Relaxed structures from a DFT study of an O vacancy near the interface of amorphous HfO2 on amorphous In3GaZn2O8

They can include metastable forms and reference structures, such as a clean host or a free molecule. Learned potentials proposed many of the starting structures, and made any amorphous part.

A reaction's end (Ga10HHf40In30O159Zn20, charge +1), relaxed in r2SCAN:
260
Lattice="11 0 0 0 11 0 0 0 26.6804" pbc="T T T"
O 4.331 5.747 0.327
In 1.716 9.255 0.261
O 5.07 0.002 0.506
Ga 0.83 4.08 0.743
O 3.465 8.263 0.725
O 10.501 5.392 0.904
In 9.623 1.828 0.951
Zn 5.069 1.868 1.077
O 0.394 7.787 1.123
O 6.997 5.291 1.424
Zn 6.895 7.38 1.422
O 7.412 9.657 1.48
O 8.843 7.335 1.579
In 9.608 9.382 1.79
O 0.575 2.608 1.908
O 0.694 10.216 1.9
In 1.879 0.955 1.979
O 1.934 5.047 1.982
In 4.862 9.502 1.957
In 3.653 6.504 2.117
Zn 7.216 0.409 2.296
In 8.876 5.255 2.335
O 3.57 2.158 2.411
Ga 0.725 6.452 2.4
O 9.23 0.4 2.474
O 6.421 2.264 2.51
Zn 5.917 4.108 2.45
O 9.14 3.193 2.766
O 5.383 7.603 2.762
O 3.127 10.412 2.926
Zn 3.021 3.795 3.288
O 2.106 7.335 3.294
O 4.598 5.012 3.468
O 5.78 10.698 3.547
O 10.503 5.905 3.662
In 1.536 9.248 3.694
Zn 4.245 0.859 3.82
O 10.262 9.078 3.887
Zn 7.745 2.434 3.964
In 10.99 3.387 3.983
O 7.887 5.605 4.242
O 0.691 1.274 4.253
In 9.95 0.12 4.501
In 5.775 6.562 4.662
In 9.24 7.363 4.669
O 1.857 3.927 4.792
O 8.006 0.676 4.933
O 7.285 8.079 4.883
In 6.642 9.928 5.322
O 3.503 1.351 5.48
O 7.051 3.085 5.681
O 9.789 3.638 5.652
O 3.841 6.898 5.664
O 1.862 9.306 5.75
Ga 8.089 4.642 5.862
In 1.542 1.157 6.213
In 2.62 5.247 6.211
O 4.751 9.706 6.332
O 6.321 5.499 6.377
O 10.661 0.034 6.508
Ga 3.366 8.459 6.505
O 9.91 7.915 6.554
Ga 4.264 0.414 6.881
In 7.644 1.413 6.935
Zn 5.504 3.577 6.87
Zn 0.322 9.165 6.948
O 7.473 10.34 7.212
O 5.584 1.552 7.424
O 3.832 4.218 7.504
O 8.819 5.3 7.465
O 1.025 5.506 7.471
In 10.579 3.96 7.667
O 2.748 0.306 7.898
O 0.851 2.236 7.921
Ga 9.165 7.038 7.946
O 9.068 2.292 8.107
Zn 6.403 6.041 8.186
O 2.875 8.077 8.248
In 10.332 0.559 8.557
O 6.35 4.049 8.817
O 7.562 7.551 8.777
O 0.52 9.745 8.833
Zn 1.51 6.706 8.947
In 7.053 9.686 9.114
Zn 2.162 1.902 9.323
O 10.44 6.985 9.289
Zn 5.434 1.281 9.415
In 2.657 9.776 9.495
In 4.332 4.445 9.552
O 4.976 10.344 9.637
O 9.095 9.981 9.742
O 7.296 1.104 9.757
In 8.019 3.301 9.773
O 10.05 4.194 9.805
O 5.319 6.413 9.843
O 4.006 2.42 9.876
O 2.683 5.651 10.228
Ga 10.56 8.761 10.223
O 10.455 1.16 10.528
O 2.34 0.42 10.74
O 1.384 8.027 10.668
Ga 9.82 5.854 10.774
In 7.057 7.064 10.998
In 3.824 7.177 11.113
O 1.674 2.945 11.183
O 8.02 5.224 11.189
O 6.7 9.118 11.239
In 8.581 0.489 11.279
O 9.203 7.612 11.336
In 10.622 2.996 11.592
Ga 5.166 10.128 11.587
O 3.579 9.123 11.676
O 8.504 2.626 11.788
Zn 0.797 0.367 11.858
In 3.556 1.928 11.905
O 4.084 4.081 12.069
In 2.051 4.787 12.087
O 10.87 9.651 12.096
O 5.461 0.92 12.247
O 10.892 5.194 12.181
O 5.486 6.762 12.572
In 1.462 8.337 12.748
H 8.318 10.579 12.81
Zn 8.043 4.161 12.911
In 9.297 8.679 13.111
O 10.841 1.484 13.167
O 2.667 6.575 13.165
Ga 5.018 5.095 13.252
O 2.642 0.995 13.562
O 5.253 9.932 13.716
O 6.377 3.999 13.801
O 10.837 7.441 13.856
O 1.282 3.912 13.958
Zn 5.911 8.105 13.976
O 7.791 7.853 14.144
Hf 6.192 0.632 14.261
Zn 3.379 10.359 14.344
O 9.194 4.585 14.404
Hf 0.003 5.533 14.388
Hf 1.229 2.024 14.689
O 2.269 8.762 14.667
Zn 9.842 0.748 14.767
O 4.34 5.31 14.992
O 8.035 0.463 15.105
O 5.025 1.982 15.135
Hf 3.15 6.998 15.352
O 0.517 10.942 15.379
Zn 8.301 6.736 15.585
O 10.457 2.445 15.666
O 4.912 8.006 15.651
Hf 5.776 3.941 15.796
O 1.509 5.9 15.844
O 10 5.951 16.244
O 5.897 10.871 16.22
O 2.444 2.37 16.27
O 7.451 2.765 16.291
O 3.134 10.711 16.29
Hf 9.226 3.857 16.425
O 6.945 5.465 16.365
Hf 1.376 9.73 16.69
Hf 4.291 1.215 16.939
O 7.614 7.956 17.046
Hf 7.742 0.899 17.226
Hf 5.79 8.969 17.202
O 2.506 7.854 17.276
O 4.654 3.432 17.377
O 10.791 8.303 17.355
O 0.108 4.125 17.592
O 9.441 10.703 17.557
Hf 0.635 6.428 17.659
Hf 1.982 3.34 17.932
O 9.184 2.085 18.202
O 8.586 4.655 18.192
O 5.966 1.319 18.338
Hf 7.063 6.056 18.349
Hf 9.027 8.83 18.309
O 5.292 7.436 18.421
O 4.478 9.965 18.51
O 7.214 10.052 18.503
O 1.269 10.692 18.458
O 3.34 1.917 18.712
O 2.164 5.208 18.718
O 0.857 2.147 19.114
Hf 10.444 0.585 19.194
Hf 10.008 3.691 19.427
O 5.955 4.872 19.357
Hf 3.586 8.186 19.385
Hf 5.235 3.045 19.468
O 10.654 5.891 19.489
O 8.336 7.217 19.478
O 1.466 7.745 19.728
O 9.991 9.536 19.95
Hf 5.897 10.745 20.04
Hf 2.471 0.698 20.114
O 6.809 2.483 20.532
Hf 1.5 5.801 20.642
O 4.501 1.06 20.738
O 9.789 1.955 20.673
O 8.679 4.527 20.712
O 3.602 6.612 20.653
O 2.691 9.733 20.731
O 5.058 9.073 20.895
O 0.598 0.207 20.988
O 0.45 4.008 21.025
O 4.247 3.716 21.137
Hf 9.275 6.363 21.139
Hf 0.676 9.097 21.186
O 7.323 10.678 21.386
O 2.265 1.942 21.728
O 0.081 7 21.868
Hf 7.486 3.514 22.023
Hf 0.27 2.155 22.081
O 8.015 7.625 22.09
Hf 4.375 5.516 22.218
O 6.388 5.221 22.389
O 2.236 5.652 22.53
Hf 3.889 9.149 22.594
Hf 4.135 2.169 22.655
Hf 8.185 9.54 22.672
O 1.942 8.582 22.81
O 10.202 9.413 22.778
O 4.178 0.046 23.114
O 8.838 5.361 23.072
O 6.178 2.377 23.259
O 8.913 2.61 23.265
O 4.783 7.383 23.268
O 4.021 4.072 23.624
O 0.583 0.682 23.714
O 0.433 3.263 23.808
Hf 7.246 6.597 23.808
Hf 1.341 6.883 23.831
O 7.253 8.656 24.268
O 8.608 10.924 24.25
Hf 9.725 4.212 24.542
O 3.206 1.849 24.557
Hf 7.52 1.705 24.676
Hf 10.498 10.254 24.688
O 6.126 0.196 24.915
O 10.919 5.918 24.895
O 3.731 9.207 24.856
O 5.746 5.804 25.001
O 2.791 6.315 25.049
O 0.575 8.509 25.235
Hf 4.119 0.128 25.26
Hf 1.166 1.899 25.26
O 8.033 3.519 25.469
O 8.396 6.27 25.487
Hf 3.853 4.318 25.599
Hf 4.475 7.39 25.598
Hf 7.268 9.9 26.086
O 10.84 0.565 26.195
O 10.59 3.123 26.192
O 9.276 9.152 26.214
O 2.16 3.513 26.277
Zn 6.752 4.686 26.299
O 5.286 3.15 26.354
Hf 10.019 7.116 26.353
O 2.38 0.317 26.506
O 7.925 0.97 26.634
O 6.032 8.294 26.566

A reaction's end (Ga10HHf40In30O159Zn20, charge +1), relaxed in r2SCAN:
260
Lattice="11 0 0 0 11 0 0 0 26.6804" pbc="T T T"
In 1.712 9.256 0.249
O 4.33 5.756 0.328
O 5.059 0.016 0.502
Ga 0.828 4.085 0.747
O 3.459 8.268 0.724
In 9.625 1.833 0.946
O 10.501 5.402 0.913
Zn 5.05 1.88 1.058
O 0.387 7.798 1.129
O 6.996 5.301 1.418
Zn 6.889 7.386 1.411
O 7.4 9.659 1.47
O 8.837 7.341 1.584
In 9.587 9.394 1.78
In 1.879 0.971 1.928
O 0.563 2.613 1.914
In 4.859 9.505 1.943
O 0.669 10.24 1.875
O 1.931 5.056 1.985
In 3.644 6.513 2.118
Zn 7.194 0.426 2.246
In 8.869 5.263 2.334
O 3.554 2.182 2.39
Zn 5.888 4.116 2.407
Ga 0.715 6.454 2.401
O 9.206 0.414 2.474
O 6.402 2.274 2.496
O 9.13 3.204 2.783
O 5.382 7.609 2.762
O 3.112 10.426 2.887
Zn 3.002 3.804 3.299
O 2.091 7.352 3.29
O 4.592 5.012 3.459
O 5.769 10.712 3.532
In 1.507 9.271 3.642
O 10.498 5.899 3.671
Zn 4.229 0.871 3.779
Zn 7.715 2.439 3.943
O 10.235 9.086 3.876
In 10.962 3.398 4.006
O 0.641 1.296 4.274
O 7.891 5.611 4.255
In 9.924 0.122 4.496
In 5.775 6.553 4.657
In 9.233 7.369 4.668
O 1.829 3.949 4.797
O 7.976 0.668 4.934
O 7.278 8.082 4.906
In 6.623 9.93 5.313
O 3.437 1.383 5.419
O 3.821 6.885 5.608
O 7.023 3.103 5.662
O 9.758 3.585 5.703
O 1.821 9.37 5.694
Ga 8.085 4.647 5.874
In 1.484 1.158 6.217
In 2.595 5.256 6.227
O 4.704 9.718 6.245
O 6.33 5.517 6.395
Ga 3.322 8.466 6.392
O 10.596 0.039 6.529
O 9.924 7.9 6.555
Ga 4.213 0.423 6.772
In 7.616 1.432 6.884
Zn 5.496 3.621 6.867
Zn 0.315 9.177 6.936
O 7.344 10.377 7.271
O 5.54 1.552 7.37
O 3.825 4.231 7.507
O 8.832 5.293 7.478
O 1.004 5.492 7.502
In 10.553 3.951 7.713
O 2.735 0.317 7.856
O 0.783 2.213 7.947
Ga 9.216 7.016 7.96
O 2.8 8.092 8.104
O 8.909 2.228 8.237
Zn 6.413 6.05 8.217
In 10.257 0.563 8.588
O 6.35 4.073 8.839
O 7.609 7.519 8.785
O 0.434 9.717 8.848
Zn 1.56 6.694 8.964
In 6.98 9.558 9.133
Zn 5.256 1.147 9.25
Zn 2.123 1.921 9.343
O 10.495 7.034 9.339
In 2.591 9.753 9.412
In 4.344 4.44 9.566
O 8.963 10.078 9.715
O 4.919 10.258 9.689
O 10.021 4.21 9.828
O 3.992 2.408 9.866
In 7.986 3.341 9.886
O 5.313 6.469 9.855
O 7.02 1.286 10.209
O 2.708 5.581 10.234
Ga 10.36 8.82 10.175
O 10.434 1.152 10.553
O 1.812 8.016 10.606
O 2.378 0.384 10.694
Ga 9.81 5.882 10.809
H 6.501 1.368 11.06
In 7.018 7.03 11.117
In 3.788 7.246 11.102
O 1.662 2.915 11.178
O 8.016 5.214 11.24
O 9.149 7.646 11.314
O 6.659 9.084 11.251
In 8.719 0.371 11.598
In 10.629 2.992 11.631
Ga 5.157 10.103 11.683
Zn 0.834 0.335 11.81
In 3.544 1.904 11.902
O 8.545 2.625 11.881
O 10.988 9.554 11.862
O 4.084 4.03 12.092
In 2.062 4.762 12.092
O 3.642 9.123 12.079
O 10.911 5.228 12.168
O 5.465 0.929 12.263
O 5.393 6.733 12.588
In 1.48 8.334 12.737
Zn 8.069 4.168 12.981
In 9.208 8.845 13.075
O 10.881 1.411 13.151
Ga 5.005 5.056 13.271
O 2.53 6.522 13.257
O 2.663 0.97 13.56
O 6.382 3.984 13.819
O 10.768 7.529 13.81
O 5.402 9.96 13.796
O 1.242 3.898 13.944
O 7.774 7.665 13.976
Zn 5.922 8.076 13.998
Hf 6.246 0.673 14.314
Zn 3.427 10.289 14.274
O 9.256 4.611 14.411
Hf 0.038 5.625 14.369
Hf 1.238 2.011 14.687
O 2.245 8.745 14.709
Zn 9.868 0.686 14.757
O 4.338 5.296 15.005
O 8.067 0.459 15.153
O 5.03 2.001 15.164
Hf 3.15 6.99 15.363
O 0.548 10.939 15.388
Zn 8.312 6.743 15.538
O 10.454 2.412 15.648
O 4.91 8.015 15.657
Hf 5.783 3.948 15.823
O 1.514 5.899 15.864
O 10.021 5.986 16.238
O 2.447 2.356 16.271
O 7.474 2.783 16.293
O 3.181 10.696 16.253
O 5.929 10.91 16.256
Hf 9.274 3.866 16.405
O 6.945 5.489 16.359
Hf 1.421 9.729 16.673
Hf 4.293 1.208 16.942
O 7.639 7.993 16.997
Hf 7.764 0.92 17.249
Hf 5.806 8.986 17.193
O 2.535 7.842 17.305
O 4.636 3.456 17.392
O 10.821 8.32 17.357
O 0.124 4.124 17.581
O 9.462 10.718 17.564
Hf 0.642 6.442 17.665
Hf 2.006 3.347 17.928
O 9.207 2.095 18.215
O 8.608 4.664 18.174
Hf 7.083 6.063 18.333
Hf 9.047 8.843 18.291
O 5.978 1.339 18.354
O 5.324 7.458 18.423
O 4.487 9.981 18.511
O 7.231 10.06 18.511
O 1.304 10.704 18.454
O 3.353 1.921 18.716
O 2.171 5.211 18.726
O 0.876 2.162 19.118
Hf 10.472 0.591 19.188
O 5.981 4.878 19.343
Hf 10.019 3.697 19.42
Hf 3.597 8.19 19.371
Hf 5.244 3.057 19.468
O 10.664 5.893 19.489
O 8.356 7.231 19.458
O 1.471 7.747 19.733
O 10.009 9.541 19.943
Hf 5.912 10.756 20.039
Hf 2.489 0.697 20.11
O 6.817 2.497 20.539
Hf 1.508 5.805 20.639
O 4.514 1.069 20.744
O 9.806 1.959 20.674
O 8.688 4.536 20.707
O 3.615 6.624 20.651
O 2.706 9.729 20.729
O 5.078 9.086 20.9
O 0.617 0.211 20.987
O 0.458 4.016 21.03
O 4.255 3.73 21.136
Hf 9.281 6.373 21.126
Hf 0.685 9.102 21.18
O 7.337 10.7 21.39
O 2.279 1.95 21.725
O 0.082 7.005 21.871
Hf 7.495 3.528 22.023
Hf 0.286 2.164 22.07
O 8.017 7.633 22.081
Hf 4.38 5.526 22.215
O 6.392 5.233 22.386
O 2.244 5.661 22.529
Hf 3.895 9.156 22.583
Hf 4.141 2.179 22.65
Hf 8.191 9.547 22.663
O 1.946 8.587 22.81
O 10.206 9.422 22.776
O 4.179 0.052 23.112
O 8.839 5.369 23.071
O 6.184 2.39 23.265
O 8.913 2.617 23.27
O 4.786 7.392 23.27
O 4.024 4.082 23.623
O 0.589 0.688 23.71
O 0.436 3.271 23.806
Hf 7.247 6.606 23.799
Hf 1.34 6.89 23.822
O 7.257 8.663 24.262
O 8.607 10.928 24.253
Hf 9.726 4.219 24.538
O 3.209 1.86 24.556
Hf 7.522 1.715 24.673
Hf 10.501 10.264 24.679
O 6.126 0.203 24.913
O 10.92 5.925 24.898
O 3.725 9.213 24.856
O 5.747 5.815 24.997
O 2.788 6.319 25.049
Hf 4.117 0.134 25.249
Hf 1.165 1.913 25.25
O 0.571 8.515 25.233
O 8.041 3.523 25.477
O 8.395 6.28 25.488
Hf 3.849 4.329 25.596
Hf 4.471 7.395 25.59
Hf 7.269 9.902 26.07
O 10.835 0.583 26.186
O 10.593 3.137 26.194
O 9.276 9.158 26.214
O 2.163 3.514 26.286
Zn 6.759 4.701 26.287
O 5.29 3.171 26.354
Hf 10.019 7.122 26.351
O 2.373 0.319 26.492
O 7.919 0.974 26.641
O 6.025 8.304 26.559

A reaction's end (Ga10HHf40In30O159Zn20, charge +1), relaxed in HSE06:
260
Lattice="11 0 0 0 11 0 0 0 26.6804" pbc="T T T"
O 4.326 5.791 0.325
In 1.711 9.25 0.261
O 5.049 0.027 0.525
O 3.469 8.294 0.718
Ga 0.823 4.078 0.752
O 10.501 5.397 0.91
In 9.639 1.821 0.953
Zn 5.066 1.885 1.103
O 0.401 7.789 1.113
O 7.027 5.31 1.424
Zn 6.897 7.398 1.422
O 7.427 9.675 1.47
O 8.851 7.357 1.564
In 9.607 9.398 1.789
In 1.901 0.948 1.926
O 0.594 2.589 1.907
O 0.693 10.22 1.894
O 1.934 5.065 1.966
In 4.847 9.521 1.958
In 3.657 6.531 2.111
Zn 7.21 0.411 2.308
In 8.892 5.271 2.347
O 3.559 2.156 2.43
Zn 5.931 4.13 2.432
Ga 0.728 6.462 2.395
O 9.231 0.413 2.478
O 6.441 2.284 2.514
O 9.173 3.212 2.777
O 5.376 7.63 2.761
O 3.108 10.416 2.918
Zn 3.02 3.822 3.265
O 2.109 7.362 3.264
O 4.606 5.037 3.442
O 5.762 10.703 3.554
O 10.489 5.97 3.651
In 1.524 9.256 3.683
Zn 4.207 0.85 3.839
O 10.249 9.098 3.882
Zn 7.763 2.442 3.965
In 0.001 3.357 4.002
O 7.894 5.619 4.245
O 0.653 1.285 4.307
In 9.935 0.119 4.51
In 5.765 6.568 4.662
In 9.226 7.386 4.663
O 1.85 3.983 4.759
O 7.999 0.668 4.935
O 7.269 8.087 4.876
In 6.62 9.926 5.321
O 3.463 1.318 5.505
O 7.072 3.087 5.687
O 9.804 3.666 5.653
O 3.824 6.891 5.666
O 1.843 9.301 5.734
Ga 8.096 4.649 5.857
In 1.519 1.098 6.242
In 2.61 5.24 6.218
O 4.731 9.703 6.32
O 6.323 5.505 6.362
O 10.636 0.008 6.52
O 9.9 7.889 6.55
Ga 3.346 8.457 6.496
Ga 4.253 0.401 6.898
In 7.631 1.406 6.93
Zn 5.517 3.581 6.873
Zn 0.306 9.148 6.949
O 7.43 10.345 7.211
O 5.574 1.549 7.409
O 3.846 4.242 7.499
O 8.809 5.283 7.472
O 1.032 5.47 7.491
In 10.576 3.94 7.665
O 2.744 0.277 7.918
O 0.84 2.209 7.921
Ga 9.163 7.016 7.945
O 9.064 2.267 8.09
Zn 6.409 6.022 8.181
O 2.842 8.086 8.234
In 10.315 0.547 8.562
O 6.351 4.041 8.824
O 7.56 7.541 8.767
O 0.494 9.737 8.839
Zn 1.512 6.692 8.959
In 7.052 9.665 9.107
Zn 2.158 1.88 9.33
O 10.43 6.971 9.291
Zn 5.437 1.284 9.407
In 4.327 4.439 9.539
In 2.631 9.752 9.509
O 5.011 10.348 9.62
O 9.073 9.982 9.742
O 7.3 1.147 9.769
In 8.024 3.292 9.762
O 10.04 4.175 9.794
O 5.317 6.391 9.848
O 4.003 2.424 9.88
O 2.697 5.649 10.244
Ga 10.539 8.753 10.223
O 10.443 1.144 10.527
O 2.337 0.399 10.746
O 1.354 8.033 10.672
Ga 9.817 5.834 10.768
In 7.053 7.045 10.978
In 3.851 7.143 11.147
O 1.669 2.933 11.178
O 8.024 5.225 11.182
O 6.689 9.084 11.225
In 8.566 0.5 11.273
O 9.197 7.599 11.326
In 10.626 2.981 11.577
O 3.593 9.096 11.614
Ga 5.17 10.116 11.562
O 8.522 2.636 11.777
Zn 0.781 0.35 11.856
In 3.553 1.915 11.899
O 4.072 4.062 12.09
In 2.052 4.765 12.083
O 10.849 9.635 12.115
O 5.444 0.897 12.242
O 10.895 5.169 12.165
O 5.503 6.735 12.579
In 1.445 8.301 12.738
H 8.262 10.621 12.796
Zn 8.036 4.15 12.908
O 2.683 6.565 13.139
In 9.303 8.635 13.101
O 10.852 1.486 13.166
Ga 5.006 5.078 13.265
O 2.652 0.998 13.559
O 5.245 9.919 13.709
O 6.372 3.996 13.807
O 10.839 7.404 13.835
O 1.29 3.903 13.946
Zn 5.92 8.098 13.972
O 7.806 7.901 14.181
Hf 6.192 0.608 14.257
Zn 3.372 10.352 14.344
O 9.185 4.585 14.407
Hf 0.003 5.5 14.379
O 2.264 8.753 14.633
Hf 1.238 2.011 14.686
Zn 9.841 0.767 14.766
O 4.344 5.309 15.003
O 8.032 0.469 15.111
O 5.044 1.97 15.136
Hf 3.144 7.001 15.349
O 0.522 10.953 15.391
Zn 8.304 6.737 15.595
O 10.469 2.465 15.655
O 4.909 8 15.65
Hf 5.784 3.936 15.799
O 1.508 5.887 15.825
O 10.011 5.942 16.235
O 5.9 10.864 16.222
O 2.448 2.366 16.272
O 7.455 2.765 16.305
O 3.136 10.706 16.293
Hf 9.227 3.855 16.432
O 6.955 5.457 16.372
Hf 1.378 9.732 16.699
Hf 4.294 1.219 16.935
O 7.613 7.944 17.068
Hf 7.739 0.898 17.227
O 2.475 7.849 17.241
Hf 5.789 8.96 17.202
O 4.664 3.409 17.372
O 10.783 8.301 17.363
O 0.11 4.126 17.596
Hf 0.634 6.422 17.637
O 9.431 10.705 17.574
Hf 1.98 3.338 17.928
O 9.196 2.089 18.196
O 8.601 4.665 18.194
O 5.966 1.309 18.345
Hf 9.026 8.832 18.323
Hf 7.072 6.053 18.354
O 5.294 7.435 18.425
O 4.484 9.951 18.514
O 7.208 10.046 18.5
O 1.266 10.697 18.46
O 3.343 1.923 18.712
O 2.16 5.208 18.706
O 0.865 2.151 19.117
Hf 10.448 0.592 19.196
O 5.957 4.859 19.334
Hf 10.015 3.696 19.428
Hf 3.616 8.187 19.425
Hf 5.239 3.038 19.474
O 10.669 5.904 19.489
O 8.342 7.218 19.489
O 1.5 7.757 19.745
O 10.002 9.543 19.953
Hf 5.888 10.738 20.032
Hf 2.469 0.71 20.117
O 6.809 2.487 20.541
Hf 1.51 5.811 20.634
O 4.5 1.059 20.737
O 9.8 1.964 20.67
O 8.682 4.531 20.71
O 3.613 6.589 20.655
O 2.693 9.752 20.746
O 5.042 9.061 20.895
O 0.602 0.219 20.985
O 0.453 4.018 21.02
Hf 9.289 6.361 21.138
O 4.271 3.716 21.156
Hf 0.686 9.107 21.187
O 7.31 10.649 21.379
O 2.272 1.951 21.731
O 0.094 7.008 21.865
Hf 7.485 3.527 22.026
Hf 0.277 2.168 22.077
O 8.038 7.622 22.1
Hf 4.373 5.518 22.24
O 6.391 5.235 22.397
O 2.238 5.657 22.528
Hf 3.885 9.165 22.609
Hf 4.143 2.174 22.663
Hf 8.194 9.538 22.669
O 1.946 8.588 22.813
O 10.211 9.42 22.779
O 4.195 0.059 23.124
O 8.841 5.357 23.064
O 6.186 2.383 23.266
O 8.907 2.622 23.268
O 4.776 7.397 23.267
O 4.025 4.071 23.641
O 0.58 0.697 23.709
O 0.42 3.269 23.811
Hf 7.259 6.599 23.806
Hf 1.344 6.889 23.826
O 8.613 10.92 24.243
O 7.27 8.656 24.265
O 3.204 1.845 24.564
Hf 9.716 4.229 24.553
Hf 7.536 1.708 24.67
Hf 10.508 10.262 24.683
O 3.739 9.223 24.847
O 6.135 0.207 24.937
O 10.928 5.929 24.898
O 5.751 5.828 25.004
O 2.803 6.328 25.04
Hf 1.163 1.917 25.249
O 0.586 8.523 25.234
Hf 4.126 0.137 25.269
O 8.023 3.523 25.46
O 8.419 6.252 25.473
Hf 3.838 4.354 25.611
Hf 4.484 7.413 25.597
Hf 7.292 9.908 26.08
O 10.849 0.579 26.183
O 10.582 3.129 26.202
O 9.294 9.16 26.211
O 2.149 3.527 26.273
Zn 6.752 4.696 26.301
O 5.255 3.208 26.414
Hf 10.023 7.122 26.361
O 2.377 0.306 26.504
O 7.954 0.977 26.621
O 6.04 8.318 26.56
